Relaxed surfaces of AlNiFe2Pt2 (P2/m)

Miller indices refer to the conventional cell with roughly a = 4.4 Å, b = 2.8 Å, c = 6.5 Å, beta = 96.5°. A slab's termination, or an adsorbate's site, needn't be the most stable one. Unless it was free, the lattice is the bulk crystal's, which may come from another functional.

A (001) slab (2 Al, 4 Fe, 2 Ni and 4 Pt atoms, net moment 14.3 μB), relaxed in r2SCAN:
12
Lattice="2.7529 0 0 0 4.5159 0 0 0 24.9765" pbc="T T F"
Fe 0 2.085 7.161
Pt 1.376 4.346 7.293
Ni 1.376 2.162 9.194
Al 0 4.403 9.332
Pt 1.376 0.568 11.334
Fe 0 2.781 11.429
Fe 0 1.368 13.548
Pt 1.376 3.581 13.642
Al 0 4.262 15.644
Ni 1.376 1.987 15.783
Pt 1.376 4.319 17.683
Fe 0 2.064 17.816

A (20-1) slab (5 Al, 10 Fe, 5 Ni and 10 Pt atoms, net moment 36 μB), relaxed in r2SCAN:
30
Lattice="2.7529 0 0 0 13.3873 0 0 0 23.1019" pbc="T T F"
Fe 0 4.341 7.059
Pt 1.376 1.992 7.248
Pt 1.376 11.093 7.192
Al 0 13.232 7.211
Fe 0 8.766 7.339
Ni 1.376 6.368 7.485
Pt 1.376 3.976 9.259
Fe 0 10.475 9.257
Fe 0 1.559 9.432
Ni 1.376 12.716 9.381
Al 0 6.061 9.53
Pt 1.376 8.17 9.477
Fe 0 3.176 11.366
Pt 1.376 10 11.534
Pt 1.376 0.836 11.568
Ni 1.376 5.418 11.551
Al 0 12.112 11.551
Fe 0 7.66 11.736
Pt 1.376 2.666 13.625
Al 0 4.775 13.572
Fe 0 9.277 13.67
Ni 1.376 11.508 13.721
Fe 0 0.361 13.845
Pt 1.376 6.86 13.843
Ni 1.376 4.468 15.617
Fe 0 2.071 15.763
Pt 1.376 8.845 15.854
Al 0 10.991 15.891
Pt 1.376 13.131 15.91
Fe 0 6.495 16.043
